Relaxed structures: Fm-3m PbF2(111) on P21/c TaON(100)

5 cells of PbF2(111) on 3 of TaON(100), with [1-21] along [011]; the film is strained by +4.4% and −0.5% in the plane and −1.9% along its normal. The learned potential PET-MAD placed the film on the substrate, for up to three pairs of terminations. DFT then relaxed up to 6 Å on each side of the interface, with the rest of the substrate held and the rest of the film rigid, and the same atoms of each slab alone.

The interface (60 F, 48 N, 48 O, 30 Pb and 48 Ta atoms), relaxed in r2SCAN+rVV10:
234
Lattice="5.0313 5.1739 0 -10.0627 5.1739 0 0 0 51.84" pbc="T T F"
O -3.683 2.797 6.791
O 1.349 2.797 6.791
O -8.894 5.383 6.792
O -3.862 5.383 6.792
O 1.169 5.383 6.792
O -3.683 7.971 6.791
Ta -4.674 3.987 7.937
Ta 0.358 3.987 7.937
Ta -7.905 6.575 7.934
Ta -2.874 6.575 7.934
Ta 2.158 6.575 7.934
Ta -4.674 9.161 7.937
N -1.252 2.757 8.527
N -6.296 5.346 8.525
N -1.265 5.346 8.525
N 3.767 5.346 8.525
N -6.283 7.931 8.527
N -1.252 7.931 8.527
N -3.812 2.645 9.28
N 1.22 2.645 9.28
N -8.768 5.233 9.279
N -3.737 5.233 9.279
N 1.295 5.233 9.279
N -3.812 7.819 9.28
Ta -0.277 1.399 9.894
Ta -7.27 3.986 9.892
Ta -2.238 3.986 9.892
Ta 2.793 3.986 9.892
Ta -5.309 6.573 9.894
Ta -0.277 6.573 9.894
O -1.636 2.288 11.02
O -5.911 4.876 11.018
O -0.88 4.875 11.018
O 4.152 4.875 11.018
O -6.667 7.462 11.02
O -1.636 7.462 11.02
O 0.857 1.373 11.672
O -3.372 3.96 11.671
O 1.659 3.96 11.671
O -4.174 6.547 11.672
O 0.858 6.547 11.672
O -3.372 9.134 11.671
Ta -2.74 2.242 12.776
Ta -4.807 4.829 12.776
Ta 0.225 4.829 12.776
Ta -7.772 7.416 12.776
Ta -2.74 7.416 12.776
Ta -4.807 10.003 12.776
N -1.29 0.995 13.507
N -6.257 3.582 13.507
N -1.226 3.582 13.507
N -6.321 6.169 13.507
N -1.29 6.169 13.507
N -6.257 8.756 13.507
N -3.805 3.473 14.067
N 1.226 3.473 14.067
N -8.773 6.06 14.067
N -3.742 6.06 14.067
N 1.29 6.06 14.067
N -3.805 8.647 14.067
Ta -0.225 2.226 14.798
Ta -7.322 4.813 14.798
Ta -2.291 4.813 14.798
Ta 2.74 4.813 14.798
Ta -5.256 7.4 14.798
Ta -0.225 7.4 14.798
O -0.864 0.496 15.922
O -1.652 3.083 15.922
O -5.895 5.67 15.922
O -0.864 5.67 15.922
O -6.683 8.257 15.922
O -1.652 8.257 15.922
O -4.168 2.208 16.54
O 0.864 2.208 16.54
O -8.411 4.795 16.54
O -3.379 4.795 16.54
O 1.652 4.795 16.54
O -4.168 7.382 16.54
Ta 0.225 0.478 17.664
Ta -2.74 3.065 17.664
Ta 2.291 3.065 17.664
Ta -4.807 5.652 17.664
Ta 0.225 5.652 17.664
Ta -2.74 8.239 17.664
N -1.29 1.818 18.395
N -6.257 4.405 18.395
N -1.226 4.405 18.395
N 3.805 4.405 18.395
N -6.321 6.992 18.395
N -1.29 6.992 18.395
N 1.29 1.709 18.954
N -3.805 4.296 18.954
N 1.226 4.296 18.954
N -3.742 6.883 18.954
N 1.29 6.883 18.954
N -3.805 9.47 18.954
Ta -5.256 3.049 19.686
Ta -0.225 3.049 19.686
Ta -7.322 5.636 19.686
Ta -2.291 5.636 19.686
Ta 2.74 5.636 19.686
Ta -5.256 8.223 19.686
O -0.872 1.331 20.813
O -6.697 3.899 20.797
O -1.649 3.912 20.813
O 3.385 3.912 20.808
O -5.891 6.496 20.803
O -0.859 6.49 20.807
O -4.157 3.031 21.433
O 0.868 3.026 21.435
O -8.437 5.604 21.43
O -3.369 5.616 21.445
O 1.644 5.604 21.429
O -4.157 8.187 21.415
Ta -4.756 6.488 22.549
Ta -2.791 9.059 22.54
Ta 0.229 1.313 22.565
Ta -2.736 3.893 22.572
Ta 2.274 3.892 22.559
Ta 0.243 6.468 22.554
N -6.249 5.22 23.167
N -6.289 7.821 23.225
N -1.309 7.812 23.228
N -1.28 2.66 23.275
N -1.23 5.245 23.286
N 3.807 5.232 23.256
N 1.309 2.526 23.872
N -3.767 2.557 23.863
N -8.818 5.136 23.891
N -3.792 5.128 23.923
N 1.242 5.133 23.866
N -3.748 7.724 23.863
Ta -5.346 3.895 24.464
Ta -7.226 6.466 24.457
Ta -2.253 1.329 24.58
Ta -0.249 3.912 24.632
Ta -2.23 6.498 24.602
Ta -5.331 9.107 24.603
O -1.003 2.358 25.701
O -6.415 4.985 25.682
O 3.586 5.008 25.738
O -6.267 7.56 25.705
O -1.016 7.63 25.735
O -1.387 5.006 25.784
F 0.967 3.844 26.286
F -3.373 6.647 26.289
F 1.704 6.752 26.31
F -4.248 9.197 26.345
Pb -2.194 8.665 27.599
Pb -0.569 1.293 27.703
Pb -3.365 4.652 27.817
Pb 0.216 5.646 27.819
Pb -6.433 7.939 27.962
F -8.065 6.403 28.082
F -5.051 2.896 28.537
F -1.256 3.478 28.526
F 2.533 5.218 28.617
F -5.054 6.167 28.613
F -2.133 6.355 28.706
F -3.521 4.476 30.234
F -2.634 8.752 30.233
F -0.514 1.399 30.361
F 0.388 5.59 30.377
F -6.612 7.666 30.471
Pb -4.222 6.864 31.03
Pb -5.315 2.763 31.05
Pb -1.218 3.788 31.083
Pb 2.774 4.915 31.122
Pb -8.27 5.885 31.112
F -2.92 2.094 31.885
F 1.105 3.129 31.885
F -5.939 5.199 31.885
F -1.913 6.233 31.885
F -4.932 9.338 31.885
F -5.259 2.817 33.603
F -1.234 3.852 33.603
F 2.791 4.886 33.603
F -8.278 5.921 33.603
F -4.253 6.956 33.603
Pb -2.916 2.111 34.414
Pb 1.109 3.146 34.414
Pb -5.935 5.216 34.414
Pb -1.91 6.251 34.414
Pb -4.929 9.355 34.414
F -0.572 1.404 35.223
F -3.591 4.509 35.223
F 0.435 5.543 35.223
F -6.609 7.613 35.223
F -2.584 8.648 35.223
F -2.911 2.127 36.941
F 1.114 3.162 36.941
F -5.93 5.231 36.941
F -1.905 6.266 36.941
F -4.923 9.37 36.941
Pb -0.568 1.422 37.753
Pb -3.587 4.526 37.753
Pb 0.438 5.561 37.753
Pb -6.606 7.63 37.753
Pb -2.581 8.665 37.753
F -5.268 2.784 38.561
F -1.243 3.819 38.561
F 2.782 4.854 38.561
F -8.287 5.888 38.561
F -4.261 6.923 38.561
F -0.563 1.437 40.279
F -3.582 4.542 40.279
F 0.443 5.576 40.279
F -6.601 7.646 40.279
F -2.576 8.681 40.279
Pb -5.26 2.799 41.112
Pb -1.235 3.833 41.112
Pb 2.79 4.868 41.112
Pb -8.279 5.903 41.112
Pb -4.254 6.938 41.112
F -2.92 2.089 42.014
F 1.105 3.124 42.014
F -5.939 5.194 42.014
F -1.914 6.229 42.014
F -4.933 9.333 42.014
F -5.262 2.832 43.534
F -1.236 3.866 43.534
F 2.789 4.901 43.534
F -8.28 5.936 43.534
F -4.255 6.971 43.534
Pb -2.908 2.137 44.428
Pb 1.117 3.172 44.428
Pb -5.927 5.241 44.428
Pb -1.902 6.276 44.428
Pb -4.921 9.38 44.428
F -0.565 1.435 44.985
F -3.584 4.54 44.985
F 0.441 5.574 44.985
F -6.603 7.644 44.985
F -2.577 8.679 44.985

The strained slab of Fm-3m PbF2(111) alone (60 F and 30 Pb atoms), relaxed in r2SCAN+rVV10:
90
Lattice="5.0313 5.1739 0 -10.0627 5.1739 0 0 0 32" pbc="T T F"
F -2.909 2.099 7.145
F -5.931 5.201 7.149
F -1.897 6.243 7.135
F -4.926 9.348 7.144
F 1.122 3.137 7.151
Pb -0.565 1.414 7.69
Pb -3.579 4.513 7.682
Pb 0.443 5.546 7.687
Pb -6.599 7.616 7.695
Pb -2.584 8.652 7.686
F -5.257 2.779 8.551
F -1.231 3.814 8.57
F 2.793 4.847 8.567
F -8.276 5.88 8.563
F -4.248 6.913 8.562
F -0.555 1.449 10.082
F -3.563 4.561 10.074
F 0.456 5.59 10.078
F -6.585 7.663 10.086
F -2.566 8.693 10.078
Pb -5.25 2.809 10.974
Pb -1.226 3.84 10.985
Pb 2.795 4.873 10.987
Pb -8.271 5.912 10.982
Pb -4.247 6.944 10.981
F -2.909 2.101 11.803
F 1.116 3.136 11.803
F -5.928 5.206 11.803
F -1.903 6.24 11.803
F -4.922 9.345 11.803
F -5.248 2.824 13.52
F -1.223 3.859 13.52
F 2.802 4.894 13.52
F -8.267 5.928 13.52
F -4.242 6.963 13.52
Pb -2.906 2.119 14.332
Pb 1.119 3.153 14.332
Pb -5.924 5.223 14.332
Pb -1.899 6.258 14.332
Pb -4.918 9.362 14.332
F -0.561 1.411 15.141
F -3.58 4.516 15.141
F 0.445 5.551 15.141
F -6.599 7.62 15.141
F -2.574 8.655 15.141
F -2.9 2.134 16.858
F 1.125 3.169 16.858
F -5.919 5.239 16.858
F -1.894 6.273 16.858
F -4.913 9.378 16.858
Pb -0.558 1.429 17.67
Pb -3.576 4.533 17.67
Pb 0.449 5.568 17.67
Pb -6.595 7.638 17.67
Pb -2.57 8.672 17.67
F -5.257 2.791 18.479
F -1.232 3.826 18.479
F 2.793 4.861 18.479
F -8.276 5.896 18.479
F -4.251 6.93 18.479
F -0.552 1.444 20.197
F -3.571 4.549 20.197
F 0.454 5.583 20.197
F -6.59 7.653 20.197
F -2.565 8.688 20.197
Pb -5.249 2.806 21.03
Pb -1.224 3.841 21.03
Pb 2.801 4.875 21.03
Pb -8.268 5.91 21.03
Pb -4.243 6.945 21.03
F -2.91 2.097 21.932
F 1.115 3.131 21.932
F -5.929 5.201 21.932
F -1.904 6.236 21.932
F -4.922 9.34 21.932
F -5.251 2.839 23.452
F -1.226 3.873 23.452
F 2.799 4.908 23.452
F -8.27 5.943 23.452
F -4.245 6.978 23.452
Pb -2.897 2.144 24.346
Pb 1.128 3.179 24.346
Pb -5.916 5.248 24.346
Pb -1.891 6.283 24.346
Pb -4.91 9.387 24.346
F -0.554 1.442 24.903
F -3.573 4.547 24.903
F 0.452 5.582 24.903
F -6.592 7.651 24.903
F -2.567 8.686 24.903
